Relaxed surfaces of ZrTi5C6 (C2/m)

Miller indices refer to the conventional cell with roughly a = 5.4 Å, b = 9.3 Å, c = 5.4 Å, beta = 109.5°. A slab's termination, or an adsorbate's site, needn't be the most stable one. Unless it was free, the lattice is the bulk crystal's, which may come from another functional.

A (10-1) slab (24 C, 20 Ti and 4 Zr atoms), relaxed in r2SCAN:
48
Lattice="6.2232 0 0 0 9.3361 0 0 0 21.708" pbc="T T F"
C 3.101 0 7.502
C 6.182 3.058 7.543
Zr 1.559 4.668 7.504
C 6.182 6.279 7.543
C 0.009 0 7.584
C 3.159 3.064 7.55
C 3.159 6.272 7.55
Ti 1.543 1.529 7.669
Ti 4.679 1.551 7.669
Ti 4.666 4.668 7.654
Ti 1.543 7.807 7.669
Ti 4.679 7.785 7.669
C 4.665 4.668 9.689
Zr 3.116 0 9.786
Ti 6.222 0 9.799
C 1.519 1.595 9.76
C 4.709 1.592 9.769
Ti 0.011 3.112 9.755
Ti 3.102 3.114 9.757
C 1.561 4.668 9.753
Ti 0.011 6.224 9.755
Ti 3.102 6.222 9.757
C 1.519 7.741 9.76
C 4.709 7.744 9.769
C 0.041 3.073 11.948
C 3.073 3.076 11.939
Ti 1.561 4.668 11.909
Zr 4.667 4.668 11.922
C 0.041 6.263 11.948
C 3.073 6.26 11.939
C 3.118 0 12.019
C 6.222 0 11.955
Ti 1.548 1.556 11.953
Ti 4.681 1.554 11.951
Ti 1.548 7.78 11.953
Ti 4.681 7.782 11.951
Ti 0.017 3.139 14.039
Ti 3.104 3.117 14.039
Ti 0.017 6.197 14.039
Ti 3.104 6.219 14.039
Ti 3.117 0 14.054
C 1.551 4.668 14.124
Zr 0.001 0 14.204
C 1.601 1.611 14.165
C 4.624 1.604 14.158
C 4.682 4.668 14.206
C 1.601 7.726 14.165
C 4.624 7.732 14.158

A (10-1) slab with H added as an adsorbate (24 C, 1 H, 20 Ti and 4 Zr atoms), relaxed in r2SCAN with the first 24 atoms held:
49
Lattice="6.2232 0 0 0 9.3361 0 0 0 21.708" pbc="T T F"
C 0.009 0 6.334
C 3.101 0 6.252
C 3.159 3.064 6.3
C 6.182 3.058 6.293
Zr 1.559 4.668 6.254
C 3.159 6.272 6.3
C 6.182 6.279 6.293
Ti 1.543 1.529 6.419
Ti 4.679 1.551 6.419
Ti 4.666 4.668 6.404
Ti 1.543 7.807 6.419
Ti 4.679 7.785 6.419
C 4.665 4.668 8.439
Zr 3.116 0 8.536
Ti 6.222 0 8.549
C 1.519 1.595 8.51
C 4.709 1.592 8.519
Ti 0.011 3.112 8.505
Ti 3.102 3.114 8.507
C 1.561 4.668 8.503
Ti 0.011 6.224 8.505
Ti 3.102 6.222 8.507
C 1.519 7.741 8.51
C 4.709 7.744 8.519
C 0 0 10.704
Ti 1.547 1.545 10.684
Ti 4.679 1.549 10.697
C 0.04 3.074 10.707
C 3.075 3.075 10.698
Ti 1.562 4.668 10.654
Zr 4.667 4.668 10.694
C 0.04 6.262 10.707
C 3.075 6.261 10.697
Ti 1.547 7.791 10.683
Ti 4.679 7.787 10.697
C 3.115 0 10.768
Ti 3.119 0 12.8
Ti 0.054 3.104 12.767
Ti 3.075 3.083 12.767
Ti 0.055 6.232 12.766
Ti 3.075 6.254 12.767
Zr 6.218 0 12.95
C 1.597 1.609 12.915
C 4.621 1.594 12.906
C 1.553 4.669 12.867
C 1.597 7.727 12.915
C 4.621 7.742 12.906
C 4.68 4.668 13.007
H 4.646 4.667 14.122

A (10-1) slab with N added as an adsorbate (24 C, 1 N, 20 Ti and 4 Zr atoms), relaxed in r2SCAN with the first 24 atoms held:
49
Lattice="6.2232 0 0 0 9.3361 0 0 0 21.708" pbc="T T F"
C 0.009 0 6.334
C 3.101 0 6.252
C 3.159 3.064 6.3
C 6.182 3.058 6.293
Zr 1.559 4.668 6.254
C 3.159 6.272 6.3
C 6.182 6.279 6.293
Ti 1.543 1.529 6.419
Ti 4.679 1.551 6.419
Ti 4.666 4.668 6.404
Ti 1.543 7.807 6.419
Ti 4.679 7.785 6.419
C 4.665 4.668 8.439
Zr 3.116 0 8.536
Ti 6.222 0 8.549
C 1.519 1.595 8.51
C 4.709 1.592 8.519
Ti 0.011 3.112 8.505
Ti 3.102 3.114 8.507
C 1.561 4.668 8.503
Ti 0.011 6.224 8.505
Ti 3.102 6.222 8.507
C 1.519 7.741 8.51
C 4.709 7.744 8.519
C 6.22 0.006 10.713
Ti 1.548 1.561 10.692
Ti 4.689 1.564 10.684
C 0.036 3.072 10.702
C 3.074 3.079 10.688
Ti 1.56 4.675 10.662
Zr 4.674 4.674 10.669
C 0.036 6.26 10.694
C 3.076 6.254 10.705
Ti 1.546 7.778 10.711
Ti 4.691 7.779 10.713
C 3.119 0.016 10.776
Ti 3.158 0.093 12.794
Ti 0.027 3.134 12.79
Ti 3.089 3.124 12.779
Ti 3.139 6.153 12.813
Ti 6.188 6.159 12.835
C 1.62 7.747 12.832
C 1.58 1.62 12.911
C 4.612 1.596 12.9
C 1.531 4.62 12.855
C 4.565 7.741 12.887
Zr 6.184 0.025 12.968
C 4.652 4.679 12.968
N 1.207 7.487 14.007

A (10-1) slab with N added as an adsorbate (24 C, 1 N, 20 Ti and 4 Zr atoms), relaxed in r2SCAN with the first 24 atoms held:
49
Lattice="6.2232 0 0 0 9.3361 0 0 0 21.708" pbc="T T F"
C 0.009 0 6.334
C 3.101 0 6.252
C 3.159 3.064 6.3
C 6.182 3.058 6.293
Zr 1.559 4.668 6.254
C 3.159 6.272 6.3
C 6.182 6.279 6.293
Ti 1.543 1.529 6.419
Ti 4.679 1.551 6.419
Ti 4.666 4.668 6.404
Ti 1.543 7.807 6.419
Ti 4.679 7.785 6.419
C 4.665 4.668 8.439
Zr 3.116 0 8.536
Ti 6.222 0 8.549
C 1.519 1.595 8.51
C 4.709 1.592 8.519
Ti 0.011 3.112 8.505
Ti 3.102 3.114 8.507
C 1.561 4.668 8.503
Ti 0.011 6.224 8.505
Ti 3.102 6.222 8.507
C 1.519 7.741 8.51
C 4.709 7.744 8.519
C 6.222 0 10.701
Ti 1.55 1.544 10.671
Ti 4.678 1.55 10.691
C 0.042 3.067 10.701
C 3.077 3.072 10.693
Ti 1.568 4.668 10.671
Zr 4.663 4.668 10.687
C 0.042 6.27 10.701
C 3.077 6.264 10.693
Ti 1.55 7.792 10.671
Ti 4.678 7.786 10.691
C 3.112 0 10.764
Ti 3.125 0 12.796
Ti 3.066 3.032 12.808
Ti 0.082 3.066 12.762
C 1.444 4.668 12.846
Ti 0.082 6.27 12.762
Ti 3.066 6.304 12.808
Zr 6.212 0 12.945
C 1.582 1.611 12.92
C 4.602 1.581 12.902
C 1.582 7.725 12.92
C 4.602 7.755 12.902
C 4.671 4.668 13.078
N 3.84 4.667 14.024

A (10-1) slab (24 C, 20 Ti and 4 Zr atoms), relaxed in HSE06+D4 with the first 24 atoms held:
48
Lattice="6.2232 0 0 0 9.3361 0 0 0 21.708" pbc="T T F"
C 0.009 0 6.334
C 3.101 0 6.252
C 3.159 3.064 6.3
C 6.182 3.058 6.293
Zr 1.559 4.668 6.254
C 3.159 6.272 6.3
C 6.182 6.279 6.293
Ti 1.543 1.529 6.419
Ti 4.679 1.551 6.419
Ti 4.666 4.668 6.404
Ti 1.543 7.807 6.419
Ti 4.679 7.785 6.419
C 4.665 4.668 8.439
Zr 3.116 0 8.536
Ti 6.222 0 8.549
C 1.519 1.595 8.51
C 4.709 1.592 8.519
Ti 0.011 3.112 8.505
Ti 3.102 3.114 8.507
C 1.561 4.668 8.503
Ti 0.011 6.224 8.505
Ti 3.102 6.222 8.507
C 1.519 7.741 8.51
C 4.709 7.744 8.519
Ti 1.561 4.668 10.627
Zr 4.666 4.668 10.643
C 3.118 0 10.74
C 6.222 0 10.667
Ti 1.548 1.558 10.669
Ti 4.682 1.556 10.668
C 0.04 3.074 10.663
C 3.073 3.077 10.653
C 0.04 6.262 10.663
C 3.073 6.259 10.653
Ti 1.548 7.778 10.669
Ti 4.682 7.78 10.668
Ti 3.118 0 12.747
Ti 0.018 3.139 12.732
Ti 3.102 3.116 12.732
Ti 0.018 6.197 12.732
Ti 3.102 6.221 12.732
C 1.602 1.612 12.846
C 4.623 1.604 12.84
C 1.55 4.668 12.808
C 1.602 7.725 12.846
C 4.623 7.732 12.84
Zr 0 0 12.895
C 4.687 4.668 12.896

A (10-1) slab with H added as an adsorbate (24 C, 1 H, 20 Ti and 4 Zr atoms), relaxed in HSE06+D4 with the first 24 atoms held:
49
Lattice="6.2232 0 0 0 9.3361 0 0 0 21.708" pbc="T T F"
C 0.009 0 6.334
C 3.101 0 6.252
C 3.159 3.064 6.3
C 6.182 3.058 6.293
Zr 1.559 4.668 6.254
C 3.159 6.272 6.3
C 6.182 6.279 6.293
Ti 1.543 1.529 6.419
Ti 4.679 1.551 6.419
Ti 4.666 4.668 6.404
Ti 1.543 7.807 6.419
Ti 4.679 7.785 6.419
C 4.665 4.668 8.439
Zr 3.116 0 8.536
Ti 6.222 0 8.549
C 1.519 1.595 8.51
C 4.709 1.592 8.519
Ti 0.011 3.112 8.505
Ti 3.102 3.114 8.507
C 1.561 4.668 8.503
Ti 0.011 6.224 8.505
Ti 3.102 6.222 8.507
C 1.519 7.741 8.51
C 4.709 7.744 8.519
Ti 1.547 1.546 10.65
Ti 1.562 4.668 10.622
Ti 1.547 7.791 10.65
C 0 0 10.669
C 3.115 0 10.738
Ti 4.679 1.551 10.664
C 0.04 3.074 10.672
C 3.075 3.076 10.662
Zr 4.667 4.668 10.667
C 0.041 6.262 10.672
C 3.075 6.261 10.662
Ti 4.679 7.786 10.664
Ti 3.122 0 12.748
Ti 0.059 3.103 12.71
Ti 3.072 3.079 12.71
Ti 0.059 6.233 12.71
Ti 3.072 6.257 12.71
C 1.596 1.61 12.848
C 4.618 1.593 12.842
C 1.549 4.668 12.806
C 1.596 7.726 12.848
C 4.618 7.744 12.842
Zr 6.213 0 12.886
C 4.683 4.668 12.949
H 4.666 4.668 14.063

A (10-1) slab with N added as an adsorbate (24 C, 1 N, 20 Ti and 4 Zr atoms), relaxed in HSE06+D4 with the first 24 atoms held:
49
Lattice="6.2232 0 0 0 9.3361 0 0 0 21.708" pbc="T T F"
C 0.009 0 6.334
C 3.101 0 6.252
C 3.159 3.064 6.3
C 6.182 3.058 6.293
Zr 1.559 4.668 6.254
C 3.159 6.272 6.3
C 6.182 6.279 6.293
Ti 1.543 1.529 6.419
Ti 4.679 1.551 6.419
Ti 4.666 4.668 6.404
Ti 1.543 7.807 6.419
Ti 4.679 7.785 6.419
C 4.665 4.668 8.439
Zr 3.116 0 8.536
Ti 6.222 0 8.549
C 1.519 1.595 8.51
C 4.709 1.592 8.519
Ti 0.011 3.112 8.505
Ti 3.102 3.114 8.507
C 1.561 4.668 8.503
Ti 0.011 6.224 8.505
Ti 3.102 6.222 8.507
C 1.519 7.741 8.51
C 4.709 7.744 8.519
Ti 1.549 1.542 10.637
Ti 1.567 4.668 10.637
Ti 1.549 7.794 10.637
C 3.111 0 10.736
C 6.222 0 10.665
Ti 4.679 1.551 10.656
C 0.043 3.065 10.667
C 3.078 3.072 10.659
Zr 4.663 4.668 10.661
C 0.043 6.271 10.667
C 3.078 6.264 10.659
Ti 4.679 7.785 10.656
Ti 3.127 0 12.741
Ti 3.066 3.015 12.748
Ti 0.089 3.063 12.703
Ti 0.089 6.273 12.703
Ti 3.066 6.321 12.748
C 4.601 1.577 12.841
C 1.429 4.668 12.792
C 4.601 7.759 12.841
Zr 6.208 0 12.886
C 1.581 1.612 12.852
C 1.581 7.724 12.852
C 4.648 4.668 13.016
N 3.809 4.668 13.941
